Relaxed surfaces of La4K5HO8 (P-1)

Miller indices refer to the conventional cell with roughly a = 6.5 Å, b = 14.6 Å, c = 14.7 Å, alpha = 95.0°, beta = 98.4°, gamma = 94.2°. A slab's termination, or an adsorbate's site, needn't be the most stable one. Unless it was free, the lattice is the bulk crystal's, which may come from another functional.

A (001) slab (4 H, 20 K, 16 La and 32 O atoms), relaxed in r2SCAN with the first 41 atoms held:
72
Lattice="6.4529 0 0 -1.1035 14.5038 0 0 0 32.4676" pbc="T T F"
La 0.015 8.078 12.216
K 2.216 0.084 12.621
O 5.238 10.087 12.649
O 4.287 4.165 12.742
La 3.226 6.34 13.035
O 2.15 8.579 13.306
O 1.096 2.458 13.524
K 4.39 12.652 13.525
La 0.002 4.688 13.82
O 5.368 6.824 14.126
O 4.299 0.788 14.333
K 1.009 11.018 14.26
La 3.231 2.997 14.634
O 2.157 5.198 14.917
K 4.26 9.338 15.044
O -0.017 13.584 15.123
La 0 1.3 15.4
O 5.385 3.482 15.711
K 1.05 7.711 15.828
O 3.208 11.916 15.949
La 2.128 14.116 16.209
O 2.153 1.814 16.486
K 4.302 6.024 16.633
O -0.014 10.243 16.762
La 5.358 12.436 17.026
O 5.381 0.125 17.289
K 1.065 4.344 17.419
O 3.214 8.555 17.566
La 2.136 10.757 17.843
O 1.056 12.957 18.103
K 4.317 2.658 18.223
O -0.018 6.886 18.341
La 5.367 9.069 18.652
O 4.281 11.288 18.929
K 1.107 1.031 19.007
O 3.21 5.171 19.135
La 2.136 7.372 19.418
O 1.068 9.581 19.719
K 3.255 13.854 19.792
O -0.001 3.545 19.926
La 5.365 5.681 20.232
K 1.968 10.189 8.099
H 1.24 12.631 8.267
O 3.696 11.257 9.646
K 2.214 6.67 9.71
La 3.054 13.399 9.755
O 1.262 8.938 10.337
K -0.191 11.376 10.401
O 3.51 0.786 10.501
K 2.39 3.166 11.097
O 4.219 7.575 11.208
H 5.156 13.807 11.17
La 3.262 9.679 11.414
K 5.458 1.768 11.836
H 2.164 12.239 11.886
O 1.168 5.759 11.989
K -0.062 12.13 20.494
O 4.184 7.881 20.571
O 3.261 1.677 20.721
La 2.129 4.014 20.928
O 1.153 6.104 21.239
K 3.076 10.298 21.259
O 0.074 0.139 21.584
La 5.421 2.349 21.947
O 4.192 4.501 22.126
La 2.203 0.692 22.447
H 2.073 12.626 22.371
O 1.182 2.685 22.841
K 3.161 6.878 22.786
O 4.088 1.345 23.641
K 4.208 13.667 23.679
K 3.072 3.514 24.44

A (11-1) slab (8 H, 40 K, 32 La and 64 O atoms), relaxed in r2SCAN:
144
Lattice="15.1606 0 0 3.4658 15.9828 0 0 0 25.1372" pbc="T T F"
K 3.487 15.655 7.77
H 3.613 2.723 7.876
H 15.209 2.74 7.875
K 7.621 5.703 7.896
K 15.079 5.651 7.859
K 11.189 10.846 7.942
K 11.432 0.016 8.009
La 3.763 5.551 8.024
K 3.554 10.57 8.008
K 7.172 15.585 7.975
O 7.71 2.207 8.142
La 11.318 5.251 8.09
La 7.357 10.627 8.117
La 14.947 10.606 8.052
O 15 12.875 8.106
La 11.06 15.9 8.061
O 11.132 2.93 8.197
O 11.375 7.536 8.16
O 14.823 8.26 8.228
O 7.486 12.945 8.237
O 10.923 13.581 8.205
O 3.734 7.673 8.267
O 7.231 8.33 8.257
O 3.347 13.124 8.273
O 2.049 4.961 9.38
O 5.437 5.519 9.416
La 1.811 2.6 9.54
La 9.381 2.636 9.646
O 13.287 10.456 9.636
La 16.776 13.301 9.574
O 9.419 15.772 9.638
O 9.188 0.135 9.67
O 1.774 0.419 9.726
K 13.141 2.529 9.731
K 5.715 2.683 9.682
O 9.664 5.135 9.662
O 12.918 5.452 9.687
La 13.051 7.995 9.677
O 5.789 10.465 9.742
O 16.481 10.731 9.697
O 9.008 10.79 9.683
La 9.226 13.276 9.73
K 9.366 8.009 9.823
K 5.381 13.221 9.822
K 13.032 13.312 9.808
O 16.905 15.732 9.82
La 5.541 8.017 9.865
K 16.878 8.011 9.923
H 15.27 2.635 11.441
H 3.561 2.661 11.433
K 7.508 5.327 11.561
K 3.652 5.39 11.594
K 15.011 5.408 11.558
K 3.575 10.709 11.584
K 11.17 10.65 11.638
La 3.44 15.799 11.55
K 7.184 15.852 11.647
K 14.819 15.946 11.612
O 7.767 2.469 11.704
O 11.015 2.862 11.724
La 11.268 5.294 11.711
O 11.512 7.74 11.716
O 14.696 8.148 11.718
La 7.41 10.648 11.747
La 14.917 10.642 11.663
O 7.608 13.069 11.74
O 3.207 13.494 11.698
O 10.811 13.547 11.725
La 11.02 15.974 11.69
O 4.02 8.011 11.781
O 7.11 8.152 11.784
O 15.086 13.043 11.756
O 9.149 0.22 13.421
La 9.393 2.666 13.426
O 9.647 5.097 13.413
O 12.895 5.49 13.433
La 13.107 7.969 13.448
O 5.759 10.449 13.439
O 13.316 10.395 13.412
O 9.041 10.9 13.381
O 16.519 10.874 13.398
La 16.717 13.294 13.39
O 9.431 15.794 13.419
O 17.017 15.791 13.353
O 4.947 15.931 13.356
K 1.848 2.57 13.543
K 9.308 7.997 13.525
K 1.783 8.091 13.49
La 9.21 13.3 13.475
K 12.957 13.292 13.499
K 5.65 2.552 13.579
K 13.153 2.632 13.576
La 5.527 8.143 13.587
K 5.391 13.234 13.553
H 1.94 5.298 13.704
H 5.391 5.325 13.696
K 7.249 15.931 15.214
O 7.222 8.211 15.318
K 11.096 10.631 15.329
K 3.585 10.722 15.315
K 14.761 15.934 15.315
La 18.586 15.926 15.272
K 7.521 5.431 15.406
O 3.727 7.541 15.411
La 14.901 10.667 15.407
O 7.646 13.212 15.441
O 3.177 13.478 15.396
O 7.744 2.508 15.45
O 10.998 2.825 15.475
La 11.28 5.324 15.492
K 14.946 5.277 15.455
O 11.473 7.825 15.467
O 14.708 8.171 15.499
O 15.119 13.153 15.454
O 10.84 13.487 15.501
La 11.076 15.948 15.46
La 3.69 5.36 15.597
La 7.351 10.642 15.563
O 15.224 2.44 15.721
O 3.452 2.999 15.757
O 1.767 0.287 16.87
O 9.529 5.029 16.94
O 13.204 10.361 16.932
O 5.62 10.819 16.864
O 16.641 10.997 16.9
O 16.896 15.613 16.88
O 9.304 15.682 16.909
O 9.286 0.423 16.977
La 9.343 2.709 17.047
O 12.951 5.753 16.995
O 9.127 11.067 17.031
La 16.77 13.315 17.02
La 1.738 2.409 17.113
K 9.229 7.944 17.129
La 13.067 8.043 17.076
La 9.18 13.337 17.085
K 5.412 13.373 17.129
K 13.04 2.257 17.241
K 16.955 8.357 17.162
K 12.938 13.096 17.195
K 5.582 2.309 17.279
H 1.888 5.237 17.261
H 5.452 5.219 17.263
K 5.48 8.287 17.367

A (001) slab (4 H, 20 K, 16 La and 32 O atoms), relaxed in r2SCAN with the first 29 atoms held:
72
Lattice="6.4529 0 0 -1.1035 14.5038 0 0 0 29.9343" pbc="T T F"
La 0.002 4.688 12.236
O 5.368 6.824 12.541
O 4.299 0.788 12.749
K 1.009 11.018 12.675
La 3.231 2.997 13.05
O 2.157 5.198 13.332
K 4.26 9.338 13.46
O -0.017 13.584 13.539
La 0 1.3 13.816
O 5.385 3.482 14.126
K 1.05 7.711 14.244
O 3.208 11.916 14.365
La 2.128 14.116 14.624
O 2.153 1.814 14.902
K 4.302 6.024 15.049
O -0.014 10.243 15.178
La 5.358 12.436 15.442
O 5.381 0.125 15.705
K 1.065 4.344 15.834
O 3.214 8.555 15.981
La 2.136 10.757 16.259
O 1.056 12.957 16.518
K 4.317 2.658 16.639
O -0.018 6.886 16.757
La 5.367 9.069 17.068
O 4.281 11.288 17.344
K 1.107 1.031 17.423
O 3.21 5.171 17.551
La 2.136 7.372 17.833
K 2.163 6.881 7.932
O 3.766 11.3 8.063
La 3.287 13.401 8.229
K -0.08 11.177 8.653
K 5.388 5.233 8.846
O 3.474 0.698 8.894
O 1.216 8.934 8.859
H 5.293 13.819 9.414
O 4.227 7.449 9.523
K 2.308 3.044 9.573
La 3.247 9.678 9.717
O 1.091 5.714 10.233
H 2.235 12.219 10.186
K 5.376 1.644 10.419
La -0.012 8.14 10.644
O 5.25 10.111 10.986
O 4.327 4.154 11.051
K 1.027 14.448 11.075
La 3.198 6.394 11.483
O 2.138 8.564 11.718
O 1.101 2.484 11.896
K 4.388 12.608 11.931
O 1.05 9.601 18.131
O -0.019 3.553 18.253
K 3.31 13.903 18.293
La 5.368 5.64 18.673
O 4.28 7.943 18.967
O 3.176 1.775 19.124
K -0.131 12.177 19.085
La 2.103 3.988 19.427
O 1.119 6.32 19.713
K 3.14 10.432 19.765
O 0.118 0.179 19.864
La 5.351 2.324 20.434
O 4.23 4.555 20.391
H 2.046 12.798 20.439
K -0.096 8.645 20.535
La 2.153 0.757 20.963
O 1.087 2.758 21.144
H 5.167 10.79 21.397
K 3.118 6.534 21.497
O 4.161 1.054 21.898
K 4.245 13.336 21.95

A (010) slab (4 H, 20 K, 16 La and 32 O atoms), relaxed in r2SCAN with the first 28 atoms held:
72
Lattice="6.4529 0 0 2.1451 14.5357 0 0 0 29.9039" pbc="T T F"
O 5.34 9.548 12.421
O 0.913 2.328 12.678
O 6.403 5.306 12.801
O 4.283 12.559 12.78
K 3.138 0.633 13.434
La 2.086 4.268 13.402
K 7.504 7.899 13.426
La 6.418 11.504 13.423
O 2.119 10.479 14.008
O 4.258 3.205 14.052
O 7.474 13.499 14.406
O 3.186 6.288 14.47
K 4.252 8.86 15.028
La 3.188 12.475 15.029
K 6.421 1.605 15.1
La 5.328 5.248 15.055
O 5.344 11.432 15.641
O 1.007 4.238 15.694
O 6.396 7.23 16.013
O 4.281 14.424 15.96
K 3.174 2.521 16.555
La 2.099 6.186 16.625
K 7.488 9.801 16.626
La 6.412 13.414 16.599
O 4.267 5.163 17.248
O 2.101 12.373 17.184
O 5.337 0.921 17.602
O 3.169 8.183 17.646
H 3.69 2.947 7.867
H 6.728 13.833 7.956
O 7.829 9.787 8.259
K 2.237 12.183 8.338
La 5.278 1.381 8.626
La 3.282 8.789 8.735
K 4.334 5.209 8.882
H 0.909 0.217 9.245
H 6.303 3.576 9.478
O 5.206 7.625 9.495
O 4.244 10.626 9.607
La 6.474 9.587 10.099
K 5.378 13.099 10.124
K 2.139 2.42 10.193
K 0.952 6.079 10.366
O 4.591 1.259 10.563
O 2.184 8.502 10.774
O 7.516 11.604 11.241
O 3.334 4.502 11.362
La 3.201 10.587 11.84
K 4.267 7.027 11.941
K 2.145 14.195 11.892
La 5.312 3.321 11.981
K 6.474 3.506 18.229
La 5.308 7.145 18.185
K 4.23 10.695 18.178
La 3.243 14.423 18.248
O 0.982 6.093 18.829
O 5.314 13.312 18.881
O 2.222 1.808 19.096
O 6.327 9.161 19.328
K 7.479 11.703 19.639
La 4.379 0.92 19.71
K 3.208 4.402 19.704
La 2.046 8.065 19.969
O 8.512 14.124 20.295
O 4.26 7.018 20.421
O 5.194 2.843 20.564
O 3.339 10.018 20.664
K 3.872 12.484 21.156
K 6.151 5.32 21.303
K 0.879 1.769 21.371
La 5.259 8.816 21.35
O 7.125 7.697 21.792

A (100) slab (8 H, 40 K, 32 La and 64 O atoms), relaxed in r2SCAN with the first 47 atoms held:
144
Lattice="14.5457 0 0 -1.2116 14.643 0 0 0 28.3753" pbc="T T F"
La 8.776 0.97 12.645
La 5.397 2.597 12.623
La 2.018 4.198 12.61
La 13.206 5.843 12.615
La 9.847 7.487 12.62
La 6.469 9.088 12.607
La 3.089 10.715 12.585
K 10.806 13.983 12.577
K -0.153 12.346 12.653
O 6.422 0.588 13.499
O 3.089 2.163 13.489
O -0.277 3.785 13.471
O 10.937 5.443 13.475
O 7.59 7.043 13.461
O 4.256 8.645 13.471
H 11.889 11.647 13.545
O 0.993 10.122 13.58
O 8.377 13.583 13.583
K 12.917 9.157 14.089
K 11.632 2.804 14.158
K 8.331 4.387 14.19
K 4.973 5.995 14.197
K 1.666 7.597 14.232
K 9.274 10.928 14.178
K 5.971 12.529 14.192
K 2.698 14.137 14.153
K 0.637 1.128 14.276
O 2.367 4.937 14.936
O 13.561 6.572 14.938
O 10.195 8.207 14.944
O 6.826 9.817 14.947
O 3.469 11.483 14.938
O 9.113 1.716 14.953
O 5.742 3.346 14.954
H 12.651 0.265 15.097
O -0.057 13.085 15.233
La 6.799 1.31 15.803
La 3.465 2.928 15.803
La 0.09 4.523 15.791
La 11.286 6.176 15.798
La 7.91 7.772 15.785
La 4.577 9.39 15.785
La 1.327 11.062 15.761
La 12.355 12.671 15.794
La 8.837 14.281 15.827
O 10.222 12.258 16.355
H 13.271 10.434 16.492
K 9.656 11.479 7.8
K 8.656 5.012 7.989
K 1.923 8.325 8.034
K 1.344 1.762 8.075
H 13.295 1.197 8.685
O 9.385 2.653 8.736
O 6.313 4.244 8.849
O 2.719 5.952 8.821
O 10.551 9.165 8.806
O 7.402 10.683 8.816
O 3.962 12.355 8.794
O 0.289 13.967 8.811
O -0.412 7.487 8.858
La 10.557 0.867 9.486
La 7.202 2.236 9.505
La 4.064 4.171 9.514
La 0.555 5.503 9.517
La 11.884 7.353 9.482
La 8.387 8.711 9.513
La 5.196 10.515 9.463
La 1.918 12.177 9.466
La 12.809 13.608 9.518
O 10.594 13.268 9.59
O 1.724 3.402 10.229
O 9.53 6.674 10.247
O 2.696 10.012 10.2
H -0.793 11.427 10.179
O 8.518 0.242 10.34
O 4.961 1.966 10.347
O 12.821 5.183 10.372
O 6.103 8.389 10.367
K 10.268 4.155 10.944
K 8.003 12.271 10.948
K 4.741 13.838 10.91
K 2.646 0.825 11.021
K 6.912 5.715 11.049
K 3.577 7.387 10.997
K 11.227 10.556 10.953
K 13.519 2.581 11.059
K 0.22 8.955 11.066
H 14.463 0.006 11.633
O 10.959 1.554 11.573
O 2.269 12.789 11.602
O 7.602 2.972 11.706
O 4.287 4.71 11.744
O 0.93 6.191 11.728
O 12.134 7.96 11.708
O 8.781 9.477 11.703
O 5.416 11.138 11.684
O 4.518 0.893 16.631
O 1.176 2.419 16.631
O 12.358 4.141 16.631
O 5.642 7.387 16.628
O 2.253 8.96 16.598
O 6.694 13.893 16.633
O 9.006 5.697 16.65
K 9.645 3.064 17.403
K 6.379 4.661 17.403
K -0.28 7.858 17.382
K 4.202 12.74 17.356
K 0.823 14.374 17.379
K 12.957 1.412 17.518
K 2.955 6.242 17.496
K 10.728 9.519 17.503
K 7.577 11.158 17.46
O 10.365 0.561 18.049
O 7.057 2.037 18.008
O 0.465 5.142 18.011
O 8.331 8.419 18.002
O 4.986 10.166 18.049
O 1.795 11.724 18.034
H 12.775 13.597 18.001
O 11.641 6.928 18.11
O 3.745 3.656 18.155
La 4.87 1.558 18.887
La 1.389 2.975 18.895
La 12.726 4.851 18.863
La 9.253 6.285 18.914
La 6.036 8.133 18.866
La 2.496 9.495 18.899
La 6.996 14.595 18.934
K -0.652 11.377 19.107
K 10.187 12.773 19.143
O 7.032 6.129 19.547
O 2.677 1.153 19.558
O 13.69 2.869 19.566
O 10.569 4.449 19.575
O 3.922 7.686 19.591
O 0.461 9.116 19.57
O 7.633 12.656 19.614
O 4.613 14.205 19.633
H 11.521 10.541 19.951
K 2.135 13.423 20.265
K 11.303 2.071 20.373
K 4.661 5.354 20.401
K 12.792 8.381 20.437
K 5.505 11.759 20.376
